Relaxed structures from a DFT study of these cases:
- MoCl5 adsorbed on a full inhibitor layer of 3-hexyne (bound by hexyne + H* → C6H11*; 2.5 per nm²) on amorphous HfO2 with 6.7 OH per nm²
- the reaction O-H* + MoCl5 → O-MoCl4* + HCl at a full inhibitor layer of 3-hexyne (bound by hexyne + H* → C6H11*; 2.5 per nm²) on amorphous HfO2 with 6.7 OH per nm²
- the reaction MoCl5 → MoCl4* + Cl* at a full inhibitor layer of 3-hexyne (bound by hexyne + H* → C6H11*; 2.5 per nm²) on amorphous HfO2 with 6.7 OH per nm²
- the reaction O-[C6H11]* + MoCl5 → O-MoCl4* + [C6H11]Cl at a full inhibitor layer of 3-hexyne (bound by hexyne + H* → C6H11*; 2.5 per nm²) on amorphous HfO2 with 6.7 OH per nm²
- MoCl5 adsorbed on a full inhibitor layer of 3-hexyne (bound by hexyne + H* → C6H11*; 2.5 per nm²), less one molecule per cell, on amorphous HfO2 with 6.7 OH per nm²
- the reaction O-H* + MoCl5 → O-MoCl4* + HCl at a full inhibitor layer of 3-hexyne (bound by hexyne + H* → C6H11*; 2.5 per nm²), less one molecule per cell, on amorphous HfO2 with 6.7 OH per nm²
- the reaction O-[C6H11]* + MoCl5 → O-MoCl4* + [C6H11]Cl at a full inhibitor layer of 3-hexyne (bound by hexyne + H* → C6H11*; 2.5 per nm²), less one molecule per cell, on amorphous HfO2 with 6.7 OH per nm²

They can include metastable forms and reference structures, such as a clean host or a free molecule. Learned potentials proposed many of the starting structures, and made any amorphous part.

A slab (C18Cl5H44Hf28MoO63, net moment 1 μB), relaxed in r2SCAN+rVV10 with the first 49 atoms held:
159
Lattice="11.0452 0 0 -0.3012 10.8186 0 0 0 32.5" pbc="T T F"
H 3.936 6.808 6
O 4.147 7.473 6.655
H 0.503 1.544 7.021
H 2.618 3.776 7.005
O 1.034 0.885 7.479
O 1.971 3.436 7.627
H 6.892 8.544 7.691
O 1.544 9.102 7.869
O 9.528 8.735 8.066
Hf 3.057 7.979 8.209
H 4.377 10.627 8.22
O 2.018 6.307 8.3
O 4.565 9.685 8.312
O 6.901 8.257 8.61
Hf -0.088 9.996 8.559
O 10.165 4.413 8.75
Hf 2.333 1.742 8.914
O 4.261 1.958 8.916
Hf 1.026 4.792 8.981
H 6.879 6.044 8.958
O 9.872 0.572 9.287
O 6.962 5.309 9.578
O 7.571 2.533 9.751
Hf 8.725 8.243 9.782
O 1.72 0.124 9.932
Hf 5.617 9.168 10.042
O 1.548 3.061 10.13
Hf 8.717 4.309 10.109
O 3.958 7.954 10.117
Hf 5.618 2.347 10.356
O 9.403 6.454 10.389
O 10.53 9.066 10.431
O 5.564 0.263 10.567
Hf 8.797 1.012 10.78
O 7.66 9.826 10.836
O 0.983 5.385 10.872
O 5.046 4.194 10.951
O 6.887 7.56 10.973
O 9.74 2.813 11.216
Hf 6.206 5.764 11.69
O 1.466 8.172 11.661
Hf 0.733 10.249 11.7
Hf -0.152 6.857 11.828
Hf 0.517 3.438 11.92
O 7.726 4.499 11.956
O 4.279 2.079 12.061
O 6.846 1.814 12.203
Hf 3.387 7.977 12.179
O 5.192 9.052 12.168
O 9.958 0.168 12.262
O 0.984 1.48 12.337
O 4.171 6.115 12.34
O 2.791 10.178 12.547
Hf 5.16 0.3 12.637
O 10.289 5.038 12.585
Hf 4.036 3.983 12.795
O 9.406 8.104 12.804
Hf 7.381 8.687 12.755
O 2.084 3.911 13.156
O 6.756 6.875 13.468
O 6.699 10.458 13.489
Hf 7.477 3.135 13.595
O 5.793 4.304 13.604
O 0.451 9.908 13.733
O 0.417 6.869 13.899
Hf 10.78 1.062 13.981
O -0.07 3.151 14.206
O 8.86 1.746 14.271
O 3.015 8.115 14.254
O 4.431 0.13 14.523
Hf 10.248 5.149 14.566
O 8.288 4.712 14.81
Hf 10.155 8.611 14.755
Hf 2.253 10.091 14.764
H 5.75 4.94 14.902
O 7.909 8.741 14.878
O 6.531 1.9 15.017
O 3.194 5.213 15.049
Hf 7.897 0.156 15.142
O 1.565 1.234 15.058
O 3.908 2.899 15.139
Hf 1.841 3.325 15.139
Hf 7.483 6.637 15.372
Hf 1.913 6.818 15.388
O 9.611 10.527 15.378
O 9.515 6.829 15.568
O 0.766 5.052 15.792
O 5.836 5.372 15.839
O 0.982 8.622 15.872
Hf 4.906 1.375 16.049
O 6.516 0.028 16.673
O 3.098 10.745 16.702
Hf 4.154 4.683 16.77
O 2.386 3.538 17.216
O 3.031 6.482 17.171
O 7.211 7.273 17.228
H 6.122 10.05 17.25
H 0.946 1.418 17.392
H 9.05 3.518 17.384
H 4.917 8.224 17.434
H 2.815 0.072 17.456
O 4.995 2.838 17.542
H 9.627 5.193 17.53
H 6.931 4.279 17.719
H 9.626 8.052 17.898
H 3.098 6.924 18.025
H 9.06 9.732 17.963
C 9.457 4.262 18.077
C 6.831 8.078 18.216
C 5.56 8.544 18.254
C 1.103 1.915 18.35
C 1.855 3.023 18.376
H 10.419 3.895 18.421
H 5.187 2.699 18.495
C 9.217 8.825 18.552
C 7.115 4.676 18.712
O 4.911 5.394 18.663
H 1.186 5.609 18.841
H 2.852 8.705 18.947
H 4.693 10.338 19.098
C 8.483 4.495 19.227
C 7.921 8.353 19.21
H 10.517 0.936 19.302
Cl 7.807 1.05 19.28
C 5.999 5.273 19.333
H 9.958 9.059 19.317
H 1.097 10.163 19.265
C 4.898 9.292 19.366
H 3.234 4.12 19.535
C 0.478 1.282 19.553
C 2.185 3.822 19.599
H 8.133 7.422 19.746
C 1.314 5.071 19.783
C 3.58 8.63 19.762
H 8.489 3.621 19.893
H 8.798 5.332 19.858
H 3.735 7.574 20
H 7.595 9.076 19.957
C 1.302 0.097 20.053
H 0.324 4.804 20.154
H 5.553 9.332 20.236
H 2.307 0.421 20.337
H 0.348 2.006 20.361
H 2.121 3.187 20.483
H 1.762 5.75 20.512
H 6.087 6.954 20.535
Cl 5.159 2.269 20.573
H 3.137 9.112 20.634
C 6.049 5.869 20.702
H 0.53 10.439 20.915
H 3.917 5.743 21.095
H 6.982 5.588 21.191
Mo 7.173 1.198 21.475
C 4.86 5.56 21.607
H 4.879 4.52 21.926
Cl 9.109 0.062 22.126
H 4.897 6.2 22.488
Cl 7.722 3.083 22.581
Cl 5.531 10.588 22.603

A slab (C18Cl5H44Hf28MoO63, net moment 1 μB), relaxed in r2SCAN+rVV10 with the first 49 atoms held:
159
Lattice="11.0452 0 0 -0.3012 10.8186 0 0 0 32.5" pbc="T T F"
H 3.936 6.808 6
O 4.147 7.473 6.655
H 0.503 1.544 7.021
H 2.618 3.776 7.005
O 1.034 0.885 7.479
O 1.971 3.436 7.627
H 6.892 8.544 7.691
O 1.544 9.102 7.869
O 9.528 8.735 8.066
Hf 3.057 7.979 8.209
H 4.377 10.627 8.22
O 2.018 6.307 8.3
O 4.565 9.685 8.312
O 6.901 8.257 8.61
Hf -0.088 9.996 8.559
O 10.165 4.413 8.75
Hf 2.333 1.742 8.914
O 4.261 1.958 8.916
Hf 1.026 4.792 8.981
H 6.879 6.044 8.958
O 9.872 0.572 9.287
O 6.962 5.309 9.578
O 7.571 2.533 9.751
Hf 8.725 8.243 9.782
O 1.72 0.124 9.932
Hf 5.617 9.168 10.042
O 1.548 3.061 10.13
Hf 8.717 4.309 10.109
O 3.958 7.954 10.117
Hf 5.618 2.347 10.356
O 9.403 6.454 10.389
O 10.53 9.066 10.431
O 5.564 0.263 10.567
Hf 8.797 1.012 10.78
O 7.66 9.826 10.836
O 0.983 5.385 10.872
O 5.046 4.194 10.951
O 6.887 7.56 10.973
O 9.74 2.813 11.216
Hf 6.206 5.764 11.69
O 1.466 8.172 11.661
Hf 0.733 10.249 11.7
Hf -0.152 6.857 11.828
Hf 0.517 3.438 11.92
O 7.726 4.499 11.956
O 4.279 2.079 12.061
O 6.846 1.814 12.203
Hf 3.387 7.977 12.179
O 5.192 9.052 12.168
O 9.96 0.173 12.262
O 0.989 1.488 12.335
O 4.183 6.126 12.349
Hf 5.163 0.3 12.641
O 10.287 5.047 12.597
O 2.789 10.189 12.559
Hf 7.388 8.7 12.749
Hf 4.042 3.958 12.816
O 9.407 8.107 12.803
O 2.076 3.995 13.139
O 6.772 6.884 13.472
O 6.712 10.467 13.483
Hf 7.483 3.146 13.583
O 5.811 4.328 13.596
O 0.445 9.909 13.731
O 0.389 6.881 13.927
Hf 10.781 1.067 13.98
O -0.064 3.161 14.192
O 8.859 1.755 14.286
O 2.995 8.106 14.252
O 4.484 0.044 14.546
Hf 10.241 5.162 14.581
O 8.282 4.725 14.823
Hf 10.152 8.615 14.757
Hf 2.254 10.088 14.764
O 3.882 2.83 14.892
H 5.751 4.935 14.904
O 7.921 8.761 14.869
O 1.568 1.236 15.029
O 6.512 1.899 14.974
Hf 7.893 0.17 15.146
Hf 1.855 3.343 15.096
O 3.205 5.234 15.113
Hf 7.457 6.657 15.363
Hf 1.905 6.821 15.404
O 9.61 10.539 15.384
O 9.479 6.841 15.617
O 0.759 5.041 15.808
O 5.843 5.38 15.834
O 0.98 8.641 15.876
Hf 4.855 1.444 15.969
O 3.377 0.004 16.694
O 6.563 0.167 16.754
Hf 4.185 4.815 16.872
H 0.841 1.472 17.138
O 2.501 3.462 17.133
O 6.845 7.514 17.1
O 2.96 6.543 17.234
H 2.749 0.219 17.398
H 6.15 10.234 17.365
O 5.046 2.923 17.467
H 9.303 8.789 17.453
H 7.195 4.35 17.697
C 0.99 1.933 18.112
H 5.784 3.043 18.093
H 2.938 6.982 18.092
H 4.877 8.724 18.089
C 1.854 2.95 18.23
C 6.859 8.056 18.283
C 9.196 8.881 18.534
O 5.041 5.483 18.59
C 5.758 8.755 18.732
H 9.214 3.877 18.846
C 7.187 4.508 18.774
H 8.925 9.916 18.759
H 8.482 6.882 18.901
H 0.825 10.166 18.907
H 10.294 1.065 18.96
H 1.07 5.473 19.01
C 8.136 7.908 19.049
H 10.161 8.669 18.989
H 5.692 0.709 19.334
C 0.271 1.31 19.266
C 6.109 5.137 19.316
H 3.165 4.081 19.447
H 3.886 10.608 19.441
H 7.85 1.904 19.548
C 2.161 3.654 19.512
C 8.38 4.015 19.542
C 0.979 0.042 19.739
C 1.142 4.749 19.825
C 4.852 10.78 19.92
H 0.151 4.321 19.976
C 5.643 9.475 20.019
H 1.962 0.289 20.148
H 0.179 2.011 20.098
H 7.981 8.052 20.118
Cl 2.555 8.02 20.205
C 8.104 2.691 20.265
H 2.193 2.934 20.333
H 8.718 4.757 20.272
H 6.624 9.656 20.465
H 0.111 10.336 20.51
H 1.41 5.282 20.736
H 5.106 8.83 20.744
H 8.97 2.356 20.838
C 6.023 5.543 20.758
H 5.917 6.635 20.775
H 4.97 0.372 20.915
H 7.261 2.796 20.952
H 3.896 5.276 21.076
H 6.955 5.304 21.27
H 4.859 3.846 21.472
C 4.838 4.938 21.507
Cl 10.715 7.592 21.651
Mo 1.876 7.989 22.38
H 4.853 5.249 22.552
Cl 4.102 8.4 22.987
Cl 1.223 9.873 23.403
Cl 1.832 6.125 23.62

A slab (C18Cl5H44Hf28MoO63, net moment 1 μB), relaxed in r2SCAN+rVV10 with the first 49 atoms held:
159
Lattice="11.0452 0 0 -0.3012 10.8186 0 0 0 32.5" pbc="T T F"
H 3.936 6.808 6
O 4.147 7.473 6.655
H 0.503 1.544 7.021
H 2.618 3.776 7.005
O 1.034 0.885 7.479
O 1.971 3.436 7.627
H 6.892 8.544 7.691
O 1.544 9.102 7.869
O 9.528 8.735 8.066
Hf 3.057 7.979 8.209
H 4.377 10.627 8.22
O 2.018 6.307 8.3
O 4.565 9.685 8.312
O 6.901 8.257 8.61
Hf -0.088 9.996 8.559
O 10.165 4.413 8.75
Hf 2.333 1.742 8.914
O 4.261 1.958 8.916
Hf 1.026 4.792 8.981
H 6.879 6.044 8.958
O 9.872 0.572 9.287
O 6.962 5.309 9.578
O 7.571 2.533 9.751
Hf 8.725 8.243 9.782
O 1.72 0.124 9.932
Hf 5.617 9.168 10.042
O 1.548 3.061 10.13
Hf 8.717 4.309 10.109
O 3.958 7.954 10.117
Hf 5.618 2.347 10.356
O 9.403 6.454 10.389
O 10.53 9.066 10.431
O 5.564 0.263 10.567
Hf 8.797 1.012 10.78
O 7.66 9.826 10.836
O 0.983 5.385 10.872
O 5.046 4.194 10.951
O 6.887 7.56 10.973
O 9.74 2.813 11.216
Hf 6.206 5.764 11.69
O 1.466 8.172 11.661
Hf 0.733 10.249 11.7
Hf -0.152 6.857 11.828
Hf 0.517 3.438 11.92
O 7.726 4.499 11.956
O 4.279 2.079 12.061
O 6.846 1.814 12.203
Hf 3.387 7.977 12.179
O 5.192 9.052 12.168
O 9.957 0.168 12.263
O 0.984 1.48 12.338
O 4.17 6.114 12.34
O 2.792 10.177 12.547
Hf 5.159 0.3 12.636
O 10.29 5.038 12.585
Hf 4.035 3.984 12.792
O 9.405 8.103 12.804
Hf 7.38 8.688 12.755
O 2.084 3.91 13.157
O 6.754 6.875 13.468
O 6.698 10.458 13.489
Hf 7.476 3.134 13.596
O 5.791 4.301 13.606
O 0.451 9.908 13.734
O 0.417 6.869 13.9
Hf 10.781 1.063 13.982
O -0.069 3.152 14.208
O 8.86 1.745 14.271
O 3.015 8.113 14.255
O 4.43 0.131 14.524
Hf 10.248 5.15 14.566
O 8.287 4.711 14.808
Hf 10.155 8.611 14.754
Hf 2.253 10.09 14.765
H 5.751 4.934 14.906
O 7.909 8.742 14.877
O 6.532 1.899 15.021
Hf 7.898 0.155 15.142
O 1.566 1.234 15.058
Hf 1.842 3.326 15.141
O 3.194 5.21 15.052
O 3.908 2.898 15.152
Hf 7.481 6.635 15.37
Hf 1.914 6.817 15.39
O 9.612 10.526 15.379
O 9.512 6.83 15.566
O 0.765 5.053 15.793
O 5.838 5.365 15.843
O 0.982 8.621 15.873
Hf 4.907 1.371 16.052
O 6.517 0.023 16.673
O 3.099 10.74 16.703
Hf 4.156 4.676 16.773
O 2.38 3.545 17.222
O 3.036 6.48 17.173
O 7.204 7.274 17.224
H 9.097 3.614 17.344
H 6.123 10.046 17.251
H 0.924 1.435 17.38
H 4.914 8.228 17.441
H 2.814 0.065 17.457
O 4.989 2.829 17.55
H 9.606 5.304 17.553
H 6.938 4.244 17.734
H 9.623 8.06 17.881
H 3.106 6.925 18.025
H 9.053 9.738 17.968
C 9.477 4.347 18.064
C 6.83 8.074 18.217
C 1.091 1.917 18.343
C 5.559 8.542 18.262
C 1.855 3.017 18.378
H 10.453 4.004 18.393
H 5.185 2.69 18.503
C 9.215 8.824 18.546
C 7.125 4.657 18.72
O 4.923 5.382 18.664
H 1.23 5.615 18.907
H 2.854 8.689 18.975
H 4.689 10.329 19.114
C 8.498 4.493 19.226
C 7.925 8.342 19.207
H 1.089 10.149 19.2
H 10.515 0.926 19.3
Cl 7.811 1.037 19.275
C 6.01 5.264 19.335
H 9.96 9.051 19.309
C 4.901 9.284 19.38
C 0.48 1.265 19.543
H 3.254 4.085 19.542
C 2.203 3.793 19.612
H 8.143 7.403 19.729
H 8.531 3.582 19.84
C 1.343 5.042 19.83
C 3.588 8.613 19.784
H 8.79 5.302 19.902
C 1.31 0.068 20.005
H 3.749 7.558 20.018
H 7.602 9.054 19.965
H 0.347 4.772 20.181
H 5.561 9.327 20.246
H 2.32 0.385 20.278
H 0.366 1.973 20.367
H 2.145 3.142 20.485
H 6.08 6.956 20.522
Cl 5.181 2.266 20.587
H 1.789 5.69 20.587
C 6.061 5.872 20.698
H 3.15 9.091 20.661
H 0.552 10.394 20.865
H 3.933 5.699 21.098
H 7 5.609 21.185
Mo 7.199 1.196 21.475
C 4.881 5.552 21.613
H 4.928 4.52 21.955
Cl 9.139 0.06 22.114
H 4.903 6.213 22.479
Cl 7.761 3.087 22.564
Cl 5.567 10.589 22.618

A slab (C18H44Hf28O63), relaxed in r2SCAN+rVV10 with the first 49 atoms held:
153
Lattice="11.0452 0 0 -0.3012 10.8186 0 0 0 30" pbc="T T F"
H 3.936 6.808 6
O 4.147 7.473 6.655
H 0.503 1.544 7.021
H 2.618 3.776 7.005
O 1.034 0.885 7.479
O 1.971 3.436 7.627
H 6.892 8.544 7.691
O 1.544 9.102 7.87
O 9.528 8.735 8.066
Hf 3.057 7.979 8.209
H 4.377 10.627 8.22
O 2.018 6.307 8.3
O 4.565 9.685 8.312
O 6.901 8.257 8.61
Hf -0.088 9.996 8.559
O 10.165 4.413 8.75
Hf 2.333 1.742 8.914
O 4.261 1.958 8.916
Hf 1.026 4.792 8.981
H 6.879 6.044 8.958
O 9.872 0.572 9.287
O 6.962 5.309 9.578
O 7.571 2.533 9.751
Hf 8.725 8.243 9.782
O 1.72 0.124 9.932
Hf 5.617 9.168 10.042
O 1.548 3.061 10.13
Hf 8.717 4.309 10.109
O 3.958 7.954 10.117
Hf 5.618 2.347 10.356
O 9.403 6.454 10.389
O 10.53 9.066 10.431
O 5.564 0.263 10.567
Hf 8.797 1.012 10.78
O 7.66 9.826 10.836
O 0.983 5.385 10.872
O 5.046 4.194 10.951
O 6.887 7.56 10.973
O 9.74 2.813 11.216
Hf 6.206 5.764 11.69
O 1.466 8.172 11.661
Hf 0.733 10.249 11.7
Hf -0.152 6.857 11.828
Hf 0.517 3.438 11.92
O 7.726 4.499 11.956
O 4.279 2.079 12.061
O 6.846 1.814 12.203
Hf 3.387 7.977 12.179
O 5.192 9.052 12.168
O 9.96 0.172 12.264
O 0.988 1.487 12.336
O 4.176 6.12 12.348
Hf 5.176 0.304 12.635
O 10.289 5.044 12.598
O 2.786 10.183 12.555
Hf 7.386 8.692 12.749
Hf 4.04 3.961 12.808
O 9.408 8.105 12.797
O 2.078 3.966 13.146
O 6.762 6.888 13.475
O 6.714 10.464 13.475
Hf 7.484 3.15 13.588
O 5.805 4.322 13.595
O 0.447 9.91 13.732
O 0.392 6.88 13.923
Hf 10.786 1.067 13.983
O -0.062 3.161 14.205
O 8.865 1.755 14.277
O 2.991 8.103 14.253
O 4.475 0.064 14.525
Hf 10.233 5.161 14.583
Hf 10.15 8.615 14.748
O 8.281 4.72 14.835
Hf 2.262 10.089 14.754
H 5.746 4.95 14.899
O 7.926 8.769 14.862
O 1.574 1.236 15.038
O 6.517 1.894 14.965
O 3.887 2.853 14.973
Hf 7.901 0.168 15.134
Hf 1.85 3.347 15.118
O 3.164 5.214 15.116
Hf 7.454 6.679 15.392
Hf 1.895 6.826 15.407
O 9.618 10.539 15.395
O 9.485 6.847 15.61
O 0.743 5.046 15.825
O 5.824 5.393 15.829
O 0.97 8.641 15.882
Hf 4.881 1.417 15.98
O 6.563 0.13 16.72
O 3.112 10.78 16.684
Hf 4.179 4.763 16.842
H 1.004 1.312 17.185
O 2.443 3.441 17.205
O 2.993 6.549 17.209
O 6.971 7.466 17.154
H 6.191 10.194 17.347
H 2.798 0.19 17.394
O 5.055 2.896 17.467
H 9.06 8.959 17.605
H 7.176 4.606 17.721
H 8.819 2.625 17.842
H 9.622 4.196 17.8
H 3.119 7.037 18.026
H 5.79 3.063 18.094
C 1.237 1.659 18.19
C 7.131 8.302 18.178
C 1.988 2.767 18.31
H 9.241 6.546 18.326
H 5.086 8.513 18.446
H 0.775 9.727 18.385
C 9.282 3.397 18.467
C 8.568 8.598 18.518
O 4.919 5.414 18.626
C 7.084 4.499 18.8
C 6.06 8.828 18.819
H 10.167 2.97 18.933
H 1.558 5.344 18.994
C 9.316 7.37 19.035
H 10.611 0.765 19.141
H 6.609 0.876 19.215
H 10.375 7.594 19.179
H 8.63 9.414 19.24
H 4.931 0.339 19.302
C 0.649 0.84 19.298
C 0.919 10.237 19.344
C 5.94 4.948 19.362
H 3.435 3.677 19.537
C 8.291 3.932 19.493
C 2.374 3.423 19.598
H 1.991 10.255 19.561
C 5.894 0.316 19.823
C 1.564 4.694 19.871
H 8.897 7.038 19.988
C 6.064 9.693 20.047
H 0.527 4.453 20.11
H 8.792 4.69 20.108
H 0.43 9.641 20.118
H 8.01 3.126 20.182
H 0.781 1.326 20.268
H 2.265 2.72 20.425
H 7.056 9.706 20.505
H 1.989 5.251 20.708
H 5.771 0.842 20.773
C 5.691 4.959 20.843
H 4.629 6.845 20.838
H 5.404 9.23 20.789
H 4.808 4.348 21.058
H 6.344 6.995 21.205
H 6.535 4.498 21.359
C 5.461 6.376 21.367
H 5.233 6.366 22.434

A slab (C18Cl5H44Hf28MoO63, net moment 1 μB), relaxed in r2SCAN+rVV10 with the first 49 atoms held:
159
Lattice="11.0452 0 0 -0.3012 10.8186 0 0 0 32.5" pbc="T T F"
H 3.936 6.808 6
O 4.147 7.473 6.655
H 0.503 1.544 7.021
H 2.618 3.776 7.005
O 1.034 0.885 7.479
O 1.971 3.436 7.627
H 6.892 8.544 7.691
O 1.544 9.102 7.869
O 9.528 8.735 8.066
Hf 3.057 7.979 8.209
H 4.377 10.627 8.22
O 2.018 6.307 8.3
O 4.565 9.685 8.312
O 6.901 8.257 8.61
Hf -0.088 9.996 8.559
O 10.165 4.413 8.75
Hf 2.333 1.742 8.914
O 4.261 1.958 8.916
Hf 1.026 4.792 8.981
H 6.879 6.044 8.958
O 9.872 0.572 9.287
O 6.962 5.309 9.578
O 7.571 2.533 9.751
Hf 8.725 8.243 9.782
O 1.72 0.124 9.932
Hf 5.617 9.168 10.042
O 1.548 3.061 10.13
Hf 8.717 4.309 10.109
O 3.958 7.954 10.117
Hf 5.618 2.347 10.356
O 9.403 6.454 10.389
O 10.53 9.066 10.431
O 5.564 0.263 10.567
Hf 8.797 1.012 10.78
O 7.66 9.826 10.836
O 0.983 5.385 10.872
O 5.046 4.194 10.951
O 6.887 7.56 10.973
O 9.74 2.813 11.216
Hf 6.206 5.764 11.69
O 1.466 8.172 11.661
Hf 0.733 10.249 11.7
Hf -0.152 6.857 11.828
Hf 0.517 3.438 11.92
O 7.726 4.499 11.956
O 4.279 2.079 12.061
O 6.846 1.814 12.203
Hf 3.387 7.977 12.179
O 5.192 9.052 12.168
O 9.979 0.182 12.236
O 1.005 1.502 12.335
O 4.182 6.131 12.364
O 10.277 5.047 12.591
O 2.799 10.189 12.562
Hf 5.189 0.304 12.658
Hf 7.392 8.7 12.747
Hf 4.026 3.94 12.813
O 9.408 8.113 12.805
O 2.055 4.054 13.168
O 6.802 6.867 13.438
O 6.74 10.453 13.522
Hf 7.402 3.157 13.61
O 5.76 4.343 13.654
O 0.445 9.905 13.712
O 0.394 6.862 13.909
Hf 10.769 1.09 13.959
O -0.065 3.172 14.201
O 8.832 1.793 14.266
O 2.999 8.103 14.257
O 4.487 0.081 14.552
Hf 10.244 5.143 14.572
O 3.795 2.753 14.749
Hf 2.249 10.102 14.728
O 8.253 4.759 14.801
Hf 10.161 8.616 14.751
O 7.915 8.691 14.906
O 1.528 1.242 15.033
O 6.471 1.794 15.039
H 5.445 5.445 14.966
Hf 1.856 3.356 15.121
Hf 7.921 0.209 15.198
O 3.184 5.21 15.241
Hf 7.517 6.664 15.321
O 9.607 10.537 15.278
Hf 1.879 6.832 15.38
O 9.536 6.832 15.622
O 0.746 5.034 15.833
O 5.636 5.913 15.826
O 0.954 8.64 15.861
Hf 4.732 1.544 15.981
H 5.459 9.584 16.364
O 6.161 10.21 16.601
O 3.043 10.78 16.596
O 5.356 3.382 16.964
Hf 4.161 5.059 17.031
H 1.089 1.334 17.159
O 2.65 3.417 17.179
H 8.228 4.778 17.329
O 2.8 6.703 17.28
O 7.248 7.091 17.425
H 2.585 10.802 17.444
H 6.111 3.233 17.547
H 9.984 4.742 17.517
Cl 8.139 1.433 17.658
C 9.042 4.892 18.047
H 2.858 7.367 17.974
C 1.217 1.778 18.143
Cl 8.975 9.533 18.05
C 2.007 2.85 18.274
H 9.823 6.888 18.342
C 7.804 7.102 18.546
Cl 4.705 8.842 18.523
H 0.9 9.886 18.589
Mo 6.737 10.08 18.565
Cl 5.168 1.078 18.671
H 8.943 4.084 18.767
C 9.025 6.25 18.751
O 4.8 5.471 18.877
H 1.193 5.372 18.959
H 10.574 0.862 19.056
C 0.586 1.037 19.279
H 6.852 4.017 19.282
C 0.987 10.508 19.488
C 2.242 3.564 19.564
H 3.25 3.974 19.555
C 7.25 7.969 19.603
H 6.221 7.634 19.714
H 2.049 10.654 19.705
C 1.208 4.67 19.796
H 9.234 6.143 19.812
H 0.211 4.233 19.884
C 5.295 5.137 20.09
H 0.616 1.617 20.203
C 6.389 4.362 20.201
H 3.137 6.946 20.269
H 0.545 9.949 20.315
H 2.216 2.85 20.389
H 10.052 8.028 20.51
H 8.644 2.775 20.568
Cl 7.266 0.046 20.7
H 1.422 5.229 20.709
H 9.329 9.572 20.935
C 7.913 7.928 20.973
H 4.462 7.759 21.09
H 9.038 4.377 21.215
C 3.769 6.921 21.158
C 9.312 8.504 21.152
C 4.493 5.589 21.288
H 7.911 6.869 21.271
C 8.444 3.475 21.383
C 6.954 3.796 21.47
H 3.758 4.805 21.512
H 6.42 2.869 21.718
H 7.238 8.42 21.675
H 3.131 7.086 22.028
H 5.153 5.616 22.157
H 9.632 8.37 22.188
H 8.798 3.012 22.306
H 6.778 4.473 22.311
